Relaxed structures from a DFT study of a Si vacancy near the interface of Si4O5N2 on Si(001)

They can include metastable forms and reference structures, such as a clean host or a free molecule. Learned potentials proposed many of the starting structures, and made any amorphous part.

A periodic cell (H6N22O54Si153, charge +1, net moment 1 μB), relaxed in r2SCAN:
235
Lattice="11.5491 0 0 0 11.5491 0 -0.5436 -0.5228 28.8671" pbc="T T T"
O 0.44 11.335 0.241
O 3.321 11.343 0.316
O 10.54 7.027 0.352
O 5.065 6.048 0.53
Si 10.351 11.381 0.482
Si 4.499 7.559 0.627
Si 4.964 11.264 0.592
Si 5.255 3.335 0.684
Si 2.179 3.563 0.654
O 9.556 3.014 0.938
Si 9.071 6.283 0.921
Si 2.219 7.644 1.021
Si 1.866 11.37 1.094
O 5.477 8.073 1.827
Si 9.655 1.687 1.892
Si 5.582 5.283 1.922
Si 9.617 9.598 1.938
Si 5.564 1.517 2.03
Si 1.928 5.559 2.009
Si 1.891 1.837 2.228
Si 5.562 9.672 2.246
Si 1.859 9.472 2.397
Si 7.704 5.814 3.037
Si 7.643 1.74 3.223
Si 7.668 9.69 3.315
Si 11.446 1.836 3.444
Si 3.813 5.605 3.508
Si 11.376 9.496 3.494
Si 3.793 1.759 3.562
Si 0.236 5.622 3.601
Si 3.748 9.617 3.729
Si 7.69 3.805 4.496
Si 7.603 7.648 4.587
Si 7.627 -0.034 4.775
Si 11.407 7.575 4.826
Si 11.423 11.457 4.815
Si 3.803 3.714 4.866
Si 11.441 3.71 4.851
Si 3.783 7.561 4.854
Si 3.716 -0.043 5.023
Si 5.812 3.77 6.071
Si 9.468 3.76 6.116
Si 5.753 7.586 6.118
Si 9.447 7.57 6.115
Si 1.75 -0.082 6.243
Si 5.726 -0.086 6.195
Si 9.51 -0.074 6.17
Si 1.863 3.731 6.216
Si 1.835 7.561 6.185
Si 9.499 1.841 7.528
Si 5.734 1.854 7.499
Si 5.725 5.666 7.492
Si 9.47 5.669 7.516
Si 1.78 9.514 7.526
Si 5.697 9.51 7.508
Si 9.492 9.516 7.492
Si 1.785 1.822 7.589
Si 1.805 5.661 7.567
Si 3.732 9.516 8.841
Si -0.136 1.827 8.922
Si 3.776 1.821 8.854
Si 7.594 1.808 8.915
Si -0.145 5.668 8.905
Si 3.776 5.668 8.882
Si 7.585 5.667 8.926
Si -0.138 9.52 8.878
Si 7.592 9.523 8.896
Si 3.727 -0.117 10.228
Si 3.739 3.717 10.233
Si 3.717 7.627 10.234
Si -0.127 -0.117 10.279
Si 7.571 -0.116 10.294
Si -0.133 3.733 10.274
Si 7.565 3.722 10.26
Si -0.127 7.624 10.252
Si 7.576 7.616 10.265
Si 1.82 -0.127 11.644
Si 5.612 -0.122 11.64
Si 1.817 3.694 11.61
Si 5.64 3.72 11.617
Si 9.48 3.682 11.603
Si 1.795 7.593 11.632
Si 9.508 7.641 11.613
Si 5.63 7.689 11.602
Si 9.503 -0.116 11.66
Si 5.568 5.726 12.844
Si 9.519 5.65 12.831
Si 1.79 5.621 12.946
Si 1.784 1.789 13.037
Si 5.593 1.791 13.007
Si 9.477 1.795 13.042
Si 1.841 9.503 13.052
Si 9.485 9.532 13.058
Si 5.648 9.559 13.097
Si 7.551 5.802 14.032
Si -0.179 5.472 14.243
Si 3.718 5.703 14.305
Si -0.15 1.74 14.427
Si 3.7 1.842 14.432
Si 7.511 1.753 14.372
Si -0.118 9.457 14.387
Si 3.74 9.493 14.515
Si 7.589 9.657 14.504
Si 7.353 3.887 15.279
Si -0.102 7.398 15.527
Si 7.553 7.575 15.578
Si 3.627 3.837 15.748
Si -0.17 -0.201 15.807
Si 3.743 -0.073 15.817
Si -0.242 3.642 15.829
Si 3.746 7.506 15.868
Si 7.631 0.014 16.057
Si 9.082 3.877 16.753
Si 5.643 4.472 16.792
Si 9.502 7.101 16.775
Si 5.795 6.828 16.933
Si 1.697 6.909 16.943
Si 1.754 0.19 17.039
H 1.748 1.69 17.06
Si 1.716 4.398 17.077
Si 5.582 -0.019 17.319
N 9.304 5.446 17.416
Si 9.685 -0.012 17.483
O 8.31 2.779 17.78
O 5.359 10.132 18.215
O 6.055 3.978 18.339
O 1.37 7.855 18.253
N 5.648 1.369 18.434
N 9.761 7.654 18.412
O 6.286 7.002 18.492
O 9.469 10.253 18.453
O 10.233 1.136 18.554
Si 6.907 2.619 18.612
O 1.97 3.734 18.566
Si 9.689 6.031 18.959
Si 1.833 -0.041 19.384
Si 9.368 8.956 19.417
O 11.111 5.472 19.499
N 3.553 -0.084 19.612
O 3.408 8.686 19.578
Si 4.421 9.959 19.56
Si 1.8 8.387 19.716
Si 4.53 1.343 19.795
Si 7.119 7.089 19.883
N 1.031 1.502 19.967
Si 1.902 3.058 20.047
N 7.782 8.69 20.015
Si 10.855 1.332 20.063
O 7.404 2.331 20.116
N 8.466 5.952 20.13
N 1.179 10.004 20.092
N 3.462 2.533 20.584
O 1.338 7.121 20.712
O 7.554 -0.285 20.825
O 10.349 9.027 20.757
O 5.402 9.729 20.824
O 10.594 -0.001 20.93
O 10.143 2.503 20.94
Si 0.42 5.724 20.86
H 6.114 6.861 20.921
O 1.297 4.309 20.995
Si 7.006 9.763 21.084
Si 7.036 1.202 21.246
Si -0.133 10.188 21.2
N 5.355 1.178 21.35
Si 8.978 5.668 21.741
H 2.896 0.48 22.067
Si 3.85 1.594 22.072
N 10.713 5.899 22.075
O 8.597 4.168 22.214
Si 9.23 2.688 22.293
O 7.972 1.67 22.477
O 8.047 6.706 22.572
O 7.305 9.284 22.619
O 0.441 10.308 22.721
O 5.573 7.484 23.342
Si 7.174 7.831 23.329
O 3.869 2.011 23.65
O 10.12 2.477 23.624
Si 10.877 6.106 23.785
H 1.121 4.603 23.854
H 7.039 4.351 24.237
Si 0.886 10.848 24.207
O 10.728 7.646 24.295
O 3.116 8.108 24.341
O 2.403 -0.117 24.356
N 0.755 5.385 24.38
O 9.54 5.455 24.461
Si 4.608 7.526 24.64
O -0.048 0.531 24.668
Si 3.479 0.981 24.888
N 7.757 7.716 24.947
Si 10.4 1.662 24.991
N 6.993 4.947 25.052
O 4.453 6.005 25.236
N 0.765 9.464 25.216
Si 8.285 6.045 25.298
O 4.809 0.185 25.373
Si 10.819 8.708 25.519
O 9.709 9.873 25.514
O 9.104 0.899 25.608
Si 2.096 8.478 25.567
N 5.298 8.583 25.816
Si 5.585 5.106 25.995
Si 1.202 5.525 26.034
O 2.907 1.891 26.107
O 10.915 2.739 26.082
Si 6.982 8.758 26.092
N 7.209 10.479 26.062
O 1.679 7.06 26.246
Si 8.819 10.998 26.273
O 2.326 4.435 26.445
Si 5.843 -0.144 26.593
N 4.97 3.619 26.605
O 2.87 9.352 26.677
Si 3.302 3.244 26.94
N 8.736 6.098 26.95
O 10.727 7.946 26.968
N -0.149 5.276 27.094
O 6.375 1.247 27.201
Si 4.374 9.088 27.151
O 6.104 5.979 27.271
Si 10.886 3.647 27.436
Si 10.279 6.495 27.573
O 7.329 8.261 27.63
Si 6.066 2.766 27.673
O 7.531 3.428 27.783
N 5.043 10.511 27.847
O 9.177 -0.503 27.867
Si 7.416 6.646 27.936
O 4.333 7.892 28.21
O 0.44 2.943 28.424
H 1.005 7.304 28.589
N 3.154 2.963 28.67
Si 8.86 3.683 28.7

A periodic cell (H6N22O54Si153, charge +1, net moment 1 μB), relaxed in r2SCAN:
235
Lattice="11.5491 0 0 0 11.5491 0 -0.5436 -0.5228 28.8671" pbc="T T T"
O 10.362 4.574 0.042
Si 8.856 8.073 0.123
O 0.384 11.437 0.321
O 3.302 11.348 0.36
Si 10.296 0.082 0.468
O 5.228 6.028 0.512
Si 4.566 7.504 0.637
Si 5.193 3.272 0.702
Si 2.184 3.528 0.683
Si 4.943 11.268 0.651
Si 2.264 7.52 0.999
Si 1.836 11.36 1.129
Si 9.85 4.408 1.644
Si 9.389 9.704 1.821
Si 5.587 5.192 1.932
O 5.496 8.042 1.863
Si 9.655 1.971 1.962
Si 5.549 1.489 2.094
Si 1.927 5.465 2.056
Si 1.872 1.804 2.288
Si 1.783 9.375 2.328
Si 5.493 9.636 2.304
Si 7.743 5.416 2.961
Si 11.447 5.353 3.235
Si 7.635 1.689 3.264
Si 11.239 9.343 3.346
Si 7.59 9.636 3.367
Si 11.423 1.739 3.511
Si 3.806 5.522 3.469
Si 3.771 1.705 3.611
Si 3.634 9.533 3.722
Si 7.638 7.457 4.461
Si 7.607 3.666 4.613
Si 11.336 7.355 4.627
Si 3.754 7.465 4.83
Si 11.366 11.281 4.753
Si 7.596 11.443 4.807
Si 11.453 3.642 4.858
Si 3.781 3.665 4.895
Si 3.673 11.414 5.031
Si 5.76 7.478 6.035
Si 9.446 7.462 6.029
Si 5.751 3.676 6.14
Si 9.47 3.666 6.119
Si 1.733 7.454 6.062
Si 1.821 3.657 6.214
Si 1.683 11.362 6.213
Si 5.688 11.389 6.205
Si 9.494 11.387 6.17
Si 9.481 9.404 7.447
Si 5.686 1.76 7.537
Si 9.494 1.757 7.529
Si 1.784 5.603 7.537
Si 5.703 5.61 7.494
Si 9.46 5.596 7.49
Si 1.75 9.386 7.463
Si 5.697 9.401 7.464
Si 1.756 1.731 7.563
Si -0.153 9.444 8.846
Si 3.707 9.426 8.789
Si 3.726 1.733 8.863
Si 7.58 1.734 8.91
Si -0.147 1.758 8.92
Si -0.159 5.612 8.886
Si 3.746 5.624 8.865
Si 7.578 5.613 8.91
Si 7.585 9.445 8.867
Si 3.714 3.66 10.212
Si 7.556 3.664 10.243
Si -0.135 7.563 10.241
Si 3.704 7.571 10.226
Si 3.713 11.34 10.209
Si -0.139 3.677 10.258
Si 7.57 7.556 10.257
Si -0.133 11.356 10.26
Si 7.567 11.358 10.277
Si 1.81 -0.188 11.636
Si 5.601 -0.18 11.623
Si 9.499 -0.17 11.646
Si 9.473 3.637 11.592
Si 1.806 3.654 11.605
Si 5.624 3.674 11.597
Si 1.785 7.554 11.63
Si 5.62 7.648 11.593
Si 9.502 7.6 11.609
Si 9.518 5.608 12.825
Si 5.561 5.683 12.83
Si 1.787 5.583 12.94
Si 1.783 1.743 13.024
Si 5.588 1.745 12.99
Si 9.479 1.748 13.03
Si 1.836 9.462 13.06
Si 5.647 9.52 13.092
Si 9.486 9.493 13.059
Si 7.546 5.773 14.025
Si -0.179 5.453 14.248
Si 3.716 5.676 14.303
Si -0.147 1.716 14.428
Si 7.509 1.722 14.365
Si 3.697 1.809 14.429
Si -0.122 9.437 14.402
Si 3.742 9.47 14.519
Si 7.587 9.635 14.503
Si 7.355 3.86 15.273
Si -0.096 7.378 15.537
Si 7.555 7.554 15.567
Si 3.634 3.813 15.744
Si -0.156 -0.214 15.823
Si 3.752 -0.096 15.831
Si -0.232 3.627 15.829
Si 3.752 7.484 15.867
Si 7.643 -0.003 16.065
Si 9.086 3.876 16.752
Si 5.651 4.457 16.795
Si 9.503 7.102 16.783
Si 5.804 6.816 16.937
Si 1.705 6.915 16.963
Si 1.768 0.166 17.069
H 1.76 1.665 17.079
Si 1.73 4.387 17.084
Si 5.596 -0.026 17.338
N 9.291 5.447 17.417
Si 9.707 0.003 17.508
O 8.318 2.778 17.777
O 5.367 10.131 18.24
O 6.065 3.972 18.343
O 1.394 7.896 18.257
N 9.765 7.658 18.424
N 5.672 1.363 18.453
O 6.304 7.017 18.489
O 9.507 10.264 18.476
O 10.248 1.173 18.565
Si 6.925 2.618 18.624
O 1.999 3.712 18.563
Si 9.686 6.029 18.962
Si 1.852 -0.037 19.426
Si 9.395 8.967 19.441
O 11.123 5.461 19.456
N 3.575 -0.075 19.648
O 3.42 8.699 19.617
Si 4.441 9.966 19.594
Si 1.809 8.404 19.738
Si 4.56 1.348 19.822
Si 7.127 7.109 19.89
N 1.05 1.507 19.992
N 7.803 8.706 20.03
Si 10.868 1.365 20.081
O 7.441 2.35 20.125
Si 1.932 3.057 20.055
N 8.464 5.958 20.135
N 1.196 10.018 20.159
N 3.492 2.543 20.601
O 1.345 7.115 20.698
O 7.584 -0.26 20.831
Si 0.428 5.716 20.821
O 10.369 9.052 20.79
O 10.568 0.016 20.901
H 6.112 6.885 20.919
O 5.434 9.745 20.852
O 10.195 2.533 21.002
O 1.319 4.317 20.978
Si 7.042 9.788 21.103
Si -0.136 10.239 21.247
Si 7.085 1.228 21.267
N 5.4 1.208 21.372
Si 8.975 5.691 21.749
N 10.722 5.883 22.019
H 2.95 0.508 22.112
Si 3.898 1.625 22.101
O 8.597 4.197 22.248
Si 9.276 2.733 22.355
O 8.033 1.689 22.497
O 8.045 6.753 22.567
O 7.369 9.337 22.642
O 0.388 10.514 22.778
O 5.61 7.595 23.395
Si 7.219 7.895 23.37
O 3.934 2.056 23.676
O 10.149 2.591 23.718
Si 10.902 6.241 23.693
H 1.141 4.765 23.86
O 10.761 7.859 23.893
H 6.992 4.401 24.077
Si 0.882 11.005 24.278
O 2.424 -0.03 24.386
N 0.741 5.524 24.398
O 9.576 5.63 24.411
O 3.173 8.229 24.4
Si 4.646 7.602 24.694
O -0.003 0.706 24.857
Si 3.509 1.056 24.929
N 6.952 4.952 24.923
N 7.798 7.744 24.992
Si 10.345 1.786 25.117
O 4.418 6.046 25.171
Si 8.251 6.04 25.249
Si 10.797 8.788 25.228
N 0.776 9.546 25.196
O 9.709 9.966 25.385
O 4.832 0.298 25.49
O 9.023 0.938 25.505
Si 2.111 8.571 25.602
Si 5.54 5.111 25.886
N 5.372 8.57 25.939
O 2.85 1.963 26.095
Si 1.205 5.605 26.06
N 7.216 10.514 26.119
Si 7.068 8.761 26.205
Si 8.826 11.054 26.217
O 1.708 7.139 26.272
O 10.542 2.837 26.357
O 2.326 4.503 26.449
O 10.643 7.78 26.468
N 4.933 3.654 26.595
Si 5.906 -0.041 26.683
O 2.908 9.433 26.709
N 8.742 5.827 26.866
Si 3.271 3.288 26.95
O 6.137 6.014 27.114
O 6.497 1.384 27.246
N -0.102 5.299 27.169
Si 4.406 9.143 27.212
Si 10.24 6.492 27.343
Si 6.018 2.878 27.74
Si 10.901 3.737 27.675
O 7.693 8.411 27.698
O 9.261 -0.382 27.79
N 5.082 10.576 27.919
Si 7.448 5.538 27.965
O 7.25 3.894 28.109
O 4.338 7.955 28.283
O 0.504 2.855 28.392
H 1.062 7.193 28.567
N 3.131 2.942 28.669
O 9.914 7.102 28.821

A periodic cell (H6N22O54Si153), relaxed in r2SCAN:
235
Lattice="11.5491 0 0 0 11.5491 0 -0.5436 -0.5228 28.8671" pbc="T T T"
O 10.253 4.495 0.001
Si 8.909 8.151 0.152
O 0.403 11.452 0.316
O 8.064 6.724 0.352
O 3.317 11.352 0.35
Si 10.319 0.101 0.485
O 5.184 6.031 0.512
Si 4.552 7.518 0.635
Si 5.251 3.321 0.682
Si 2.217 3.538 0.701
Si 4.956 11.274 0.664
Si 2.255 7.538 0.999
Si 1.857 11.37 1.134
Si 9.826 4.389 1.664
Si 9.421 9.74 1.835
Si 5.582 5.217 1.94
O 5.462 8.036 1.881
Si 9.674 1.965 1.984
Si 5.582 1.514 2.057
Si 1.945 5.479 2.052
Si 1.9 1.809 2.287
Si 1.801 9.395 2.329
Si 5.498 9.638 2.299
Si 7.74 5.388 2.979
Si 11.454 5.348 3.221
Si 7.646 1.678 3.271
Si 11.266 9.343 3.357
Si 7.6 9.623 3.358
Si 11.451 1.733 3.519
Si 3.812 5.54 3.484
Si 3.806 1.72 3.601
Si 3.657 9.544 3.73
Si 7.651 7.442 4.458
Si 7.607 3.648 4.632
Si 11.34 7.35 4.624
Si 3.76 7.479 4.838
Si 11.386 11.283 4.761
Si 7.605 11.429 4.806
Si -0.092 3.641 4.855
Si 3.79 3.67 4.893
Si 3.691 11.434 5.022
Si 5.771 7.471 6.038
Si 9.454 7.45 6.033
Si 9.477 3.657 6.126
Si 1.741 7.448 6.066
Si 1.827 3.655 6.214
Si 5.75 3.667 6.154
Si 1.707 11.363 6.214
Si 5.698 11.382 6.208
Si 9.507 11.378 6.17
Si 5.692 1.749 7.545
Si 9.502 1.746 7.535
Si 1.786 5.6 7.54
Si 5.714 5.606 7.501
Si 9.464 5.588 7.497
Si 1.755 9.386 7.463
Si 5.708 9.394 7.468
Si 9.488 9.397 7.45
Si 1.761 1.731 7.565
Si -0.143 9.434 8.85
Si 3.713 9.414 8.791
Si -0.139 1.748 8.927
Si 3.73 1.724 8.868
Si 7.587 1.726 8.918
Si -0.153 5.6 8.894
Si 3.75 5.615 8.87
Si 7.584 5.603 8.921
Si 7.594 9.436 8.873
Si 3.721 3.651 10.219
Si -0.132 7.556 10.248
Si 3.708 7.562 10.232
Si 3.715 11.328 10.213
Si -0.138 3.666 10.268
Si 7.563 3.654 10.255
Si 7.576 7.548 10.267
Si -0.131 11.346 10.268
Si 7.572 11.348 10.286
Si 1.814 -0.202 11.642
Si 5.604 -0.192 11.627
Si 1.81 3.641 11.611
Si 9.477 3.624 11.604
Si 5.629 3.661 11.605
Si 1.788 7.54 11.637
Si 5.624 7.635 11.599
Si 9.508 7.587 11.618
Si 9.503 -0.181 11.658
Si 9.521 5.596 12.836
Si 5.567 5.671 12.839
Si 1.788 5.569 12.95
Si 1.784 1.73 13.033
Si 5.59 1.73 12.998
Si 9.48 1.737 13.043
Si 1.836 9.45 13.069
Si 5.648 9.508 13.1
Si 9.488 9.481 13.07
Si 7.55 5.757 14.032
Si -0.177 5.439 14.255
Si 3.72 5.661 14.307
Si -0.145 1.703 14.436
Si 7.508 1.707 14.373
Si 3.699 1.795 14.436
Si -0.119 9.422 14.411
Si 3.743 9.455 14.525
Si 7.588 9.62 14.511
Si 7.356 3.845 15.283
Si -0.097 7.364 15.547
Si 7.556 7.538 15.577
Si -0.158 -0.227 15.833
Si 3.753 -0.11 15.838
Si -0.235 3.613 15.841
Si 3.633 3.8 15.753
Si 3.751 7.468 15.873
Si 7.642 -0.018 16.075
Si 9.085 3.859 16.759
Si 5.649 4.441 16.8
Si 9.502 7.087 16.787
Si 5.803 6.8 16.939
Si 1.706 6.896 16.967
Si 1.769 0.15 17.074
H 1.766 1.65 17.099
Si 1.728 4.371 17.09
Si 5.596 -0.042 17.344
N 9.287 5.431 17.425
Si 9.704 -0.013 17.514
O 8.317 2.765 17.794
O 1.398 7.876 18.267
O 5.366 10.116 18.253
O 6.059 3.957 18.354
N 9.765 7.641 18.433
N 5.67 1.346 18.466
O 6.299 7.005 18.495
O 9.51 10.248 18.487
O 10.241 1.152 18.584
Si 6.921 2.606 18.633
O 1.997 3.699 18.575
Si 9.681 6.012 18.966
Si 1.849 -0.055 19.429
Si 9.396 8.949 19.447
O 11.116 5.441 19.465
O 3.42 8.682 19.636
Si 4.44 9.95 19.605
N 3.572 -0.092 19.661
Si 1.808 8.385 19.746
Si 4.557 1.331 19.831
Si 7.122 7.097 19.892
N 1.046 1.49 20.003
N 7.802 8.693 20.036
Si 10.865 1.344 20.095
O 7.43 2.344 20.14
Si 1.927 3.04 20.062
N 8.457 5.943 20.14
N 1.194 9.999 20.166
N 3.486 2.524 20.612
O 1.34 7.097 20.708
O 7.581 -0.268 20.836
Si 0.42 5.698 20.828
O 10.367 9.034 20.799
O 10.573 -0.001 20.926
H 6.108 6.875 20.922
O 5.435 9.732 20.862
O 10.191 2.513 21.016
O 1.313 4.3 20.989
Si 7.044 9.777 21.108
Si 7.078 1.217 21.276
Si -0.134 10.216 21.259
N 5.393 1.19 21.386
Si 8.964 5.677 21.754
N 10.712 5.865 22.023
H 2.943 0.481 22.119
Si 3.887 1.602 22.109
O 8.591 4.181 22.255
Si 9.271 2.717 22.367
O 8.025 1.675 22.508
O 8.027 6.74 22.568
O 7.379 9.331 22.647
O 0.398 10.478 22.79
O 5.595 7.618 23.388
Si 7.21 7.89 23.373
O 3.911 2.037 23.682
O 10.143 2.574 23.731
Si 10.882 6.238 23.695
H 1.139 4.787 23.869
O 10.739 7.862 23.856
H 6.974 4.404 23.998
Si 0.883 10.968 24.293
O 2.427 -0.067 24.41
N 0.713 5.524 24.417
O 9.552 5.628 24.408
O 3.148 8.234 24.413
Si 4.627 7.614 24.687
O -0.005 0.675 24.853
Si 3.5 1.04 24.944
N 6.914 4.935 24.856
N 7.777 7.725 24.999
Si 10.346 1.754 25.122
O 4.379 6.043 25.107
Si 8.213 6.013 25.239
Si 10.771 8.751 25.22
N 0.752 9.512 25.22
O 9.693 9.932 25.413
O 4.843 0.316 25.503
O 9.022 0.907 25.5
Si 2.095 8.549 25.631
Si 5.488 5.088 25.806
N 5.36 8.568 25.939
O 2.822 1.946 26.098
Si 1.177 5.584 26.083
N 7.211 10.509 26.147
Si 7.056 8.75 26.218
Si 8.824 11.036 26.239
O 1.695 7.116 26.3
O 10.55 2.783 26.376
O 10.582 7.673 26.394
N 4.909 3.641 26.545
O 2.301 4.479 26.45
Si 5.919 -0.005 26.707
O 2.897 9.421 26.726
N 8.675 5.721 26.858
Si 3.264 3.27 26.951
O 6.099 5.966 27.042
O 6.521 1.436 27.246
N -0.138 5.255 27.18
Si 4.406 9.159 27.22
Si 10.174 6.418 27.322
Si 6.109 3.002 27.696
Si 10.882 3.691 27.698
O 7.692 8.359 27.696
O 9.269 -0.384 27.805
Si 7.339 5.266 27.857
N 5.087 10.594 27.919
O 4.366 7.968 28.289
O 0.501 2.859 28.436
H 1.022 7.194 28.58
N 3.163 2.941 28.663
O 9.907 7.092 28.774

A periodic cell (H6N22O54Si153, charge -1, net moment 1 μB), relaxed in r2SCAN:
235
Lattice="11.5491 0 0 0 11.5491 0 -0.5436 -0.5228 28.8671" pbc="T T T"
O 10.745 6.937 0.303
O 0.422 11.243 0.312
O 3.318 11.319 0.333
O 5.136 6.063 0.576
O 8.212 6.939 0.606
Si 10.329 11.181 0.576
Si 4.962 11.266 0.629
O 9.413 2.735 0.676
Si 5.29 3.391 0.74
Si 2.175 3.626 0.679
Si 4.547 7.562 0.665
Si 2.261 7.643 1.018
Si 1.866 11.348 1.14
Si 9.608 6.916 1.592
Si 9.585 1.588 1.849
O 5.461 8.087 1.903
Si 5.542 1.535 2.048
Si 5.597 5.316 2.019
Si 1.875 5.595 2.055
Si 9.655 9.314 2.073
Si 1.862 1.857 2.211
Si 5.58 9.685 2.302
Si 1.874 9.456 2.438
Si 7.681 5.758 3.145
Si 11.337 5.822 3.18
Si 7.61 1.746 3.256
Si 11.383 1.931 3.393
Si 7.677 9.643 3.395
Si 3.756 5.622 3.486
Si 3.753 1.788 3.569
Si 11.414 9.535 3.602
Si 3.754 9.623 3.773
Si 7.599 3.807 4.572
Si 11.331 3.909 4.673
Si 7.538 7.599 4.67
Si 7.606 -0.043 4.795
Si 11.404 0.001 4.803
Si 11.429 7.553 4.827
Si 3.74 3.747 4.872
Si 3.764 7.557 4.883
Si 3.691 -0.015 5.032
Si 1.723 3.796 6.111
Si 5.73 3.758 6.109
Si 9.446 3.78 6.086
Si 9.447 7.585 6.108
Si 5.699 -0.07 6.213
Si 1.717 -0.028 6.245
Si 9.499 -0.047 6.179
Si 1.797 7.591 6.192
Si 5.705 7.599 6.179
Si 1.737 1.9 7.546
Si 5.683 1.859 7.529
Si 9.484 1.874 7.521
Si 5.688 5.664 7.524
Si 9.452 5.681 7.507
Si 1.756 9.545 7.518
Si 5.653 9.53 7.538
Si 9.477 9.528 7.487
Si 1.783 5.675 7.552
Si -0.157 1.844 8.918
Si 3.712 1.844 8.852
Si 7.572 1.827 8.91
Si -0.164 5.677 8.897
Si 3.735 5.67 8.891
Si 7.569 5.673 8.927
Si -0.156 9.539 8.879
Si 7.573 9.542 8.894
Si 3.686 9.552 8.859
Si 3.687 -0.089 10.238
Si 3.717 3.726 10.247
Si -0.144 7.634 10.247
Si 3.688 7.64 10.231
Si -0.146 -0.102 10.28
Si 7.554 -0.099 10.292
Si -0.149 3.745 10.275
Si 7.552 3.732 10.265
Si 7.559 7.627 10.26
Si 5.588 -0.106 11.633
Si 1.796 3.698 11.62
Si 5.626 3.725 11.621
Si 9.466 3.686 11.607
Si 1.773 7.599 11.636
Si 9.491 7.647 11.61
Si 5.608 7.696 11.593
Si 1.793 -0.119 11.658
Si 9.485 -0.107 11.661
Si 5.559 5.734 12.843
Si 9.505 5.655 12.833
Si 1.766 1.793 13.048
Si 5.585 1.795 13.011
Si 9.465 1.798 13.047
Si 1.776 5.625 12.951
Si 1.822 9.506 13.059
Si 9.472 9.536 13.057
Si 5.632 9.567 13.087
Si 7.539 5.802 14.038
Si -0.193 5.471 14.245
Si 3.711 5.701 14.305
Si -0.164 1.738 14.435
Si 7.501 1.749 14.378
Si 3.691 1.84 14.433
Si -0.134 9.455 14.394
Si 3.73 9.49 14.512
Si 7.575 9.653 14.501
Si 7.345 3.883 15.283
Si -0.111 7.393 15.531
Si 7.547 7.575 15.588
Si 3.624 3.833 15.748
Si -0.182 -0.204 15.818
Si 3.741 -0.078 15.815
Si -0.25 3.638 15.832
Si 3.746 7.501 15.869
Si 7.629 0.005 16.061
Si 9.076 3.868 16.752
Si 5.638 4.463 16.799
Si 9.499 7.093 16.78
Si 5.793 6.819 16.941
Si 1.698 6.894 16.931
Si 1.753 0.184 17.035
H 1.745 1.682 17.076
Si 1.714 4.383 17.076
Si 5.581 -0.033 17.315
N 9.296 5.436 17.419
Si 9.68 -0.029 17.5
O 8.311 2.771 17.792
O 1.377 7.835 18.249
O 5.365 10.117 18.217
O 6.05 3.962 18.35
N 5.648 1.351 18.44
N 9.773 7.633 18.426
O 6.291 6.985 18.504
O 9.477 10.229 18.47
O 10.221 1.105 18.595
Si 6.905 2.604 18.616
O 1.976 3.714 18.567
Si 9.696 6.007 18.959
Si 1.838 -0.064 19.373
Si 9.384 8.932 19.431
O 11.119 5.441 19.491
N 3.557 -0.11 19.618
O 3.421 8.659 19.579
Si 4.43 9.936 19.559
Si 1.811 8.362 19.707
Si 4.532 1.318 19.8
Si 7.132 7.061 19.89
N 1.037 1.477 19.972
Si 1.909 3.033 20.044
N 7.797 8.663 20.026
Si 10.864 1.297 20.092
O 7.401 2.311 20.122
N 8.475 5.918 20.134
N 1.188 9.977 20.074
N 3.467 2.508 20.589
O 1.348 7.094 20.703
O 7.56 -0.307 20.828
O 10.368 9.001 20.771
O 5.413 9.704 20.823
Si 0.428 5.697 20.853
H 6.127 6.833 20.929
O 10.632 -0.033 20.978
O 10.148 2.464 20.971
O 1.305 4.284 20.994
Si 7.017 9.737 21.089
Si 7.034 1.178 21.248
Si -0.095 10.148 21.213
N 5.355 1.146 21.353
Si 8.991 5.636 21.747
H 2.891 0.461 22.077
Si 3.853 1.567 22.082
N 10.724 5.866 22.064
O 8.612 4.139 22.234
Si 9.231 2.651 22.322
O 7.96 1.645 22.486
O 8.059 6.68 22.563
O 7.317 9.258 22.622
O 0.539 10.229 22.711
Si 7.195 7.803 23.336
O 5.594 7.461 23.353
O 3.89 1.984 23.656
O 10.103 2.418 23.654
H 1.128 4.56 23.814
Si 10.911 6.088 23.774
O 10.771 7.644 24.229
Si 0.962 10.781 24.207
H 7.074 4.33 24.25
N 0.788 5.35 24.347
O 2.466 -0.153 24.396
O 3.148 8.066 24.366
O 9.573 5.457 24.465
O -0.017 0.454 24.58
Si 4.646 7.504 24.669
Si 3.537 0.965 24.924
N 7.787 7.698 24.942
Si 10.469 1.585 24.996
N 7.04 4.914 25.073
N 0.813 9.414 25.228
O 4.508 5.98 25.254
Si 8.318 6.029 25.32
O 4.891 0.209 25.394
Si 10.853 8.662 25.499
O 9.747 9.832 25.515
Si 2.13 8.411 25.605
O 9.21 0.849 25.709
N 5.331 8.582 25.822
O -0.45 2.646 26.031
Si 5.634 5.082 26.028
Si 1.226 5.442 26.017
O 2.982 1.875 26.138
Si 7.016 8.768 26.077
N 7.249 10.486 26.067
O 1.693 6.983 26.238
Si 8.875 10.935 26.339
O 2.388 4.389 26.413
Si 5.904 -0.119 26.645
N 5.061 3.603 26.665
O 2.903 9.269 26.721
O 10.752 7.848 26.903
Si 3.379 3.23 26.986
N -0.154 5.168 27.025
N 8.753 6.045 26.974
Si 4.426 9.078 27.188
O 6.469 1.261 27.261
O 6.162 5.972 27.279
Si 10.876 3.537 27.388
Si 10.327 6.402 27.557
O 7.398 8.268 27.587
Si 6.253 2.817 27.769
Si 7.464 6.667 27.917
N 5.061 10.527 27.864
O 9.196 10.875 27.926
O 4.453 7.892 28.253
Si 8.639 3.401 28.42
O 0.4 2.934 28.463
H 1.073 7.37 28.582
N 3.182 2.994 28.696
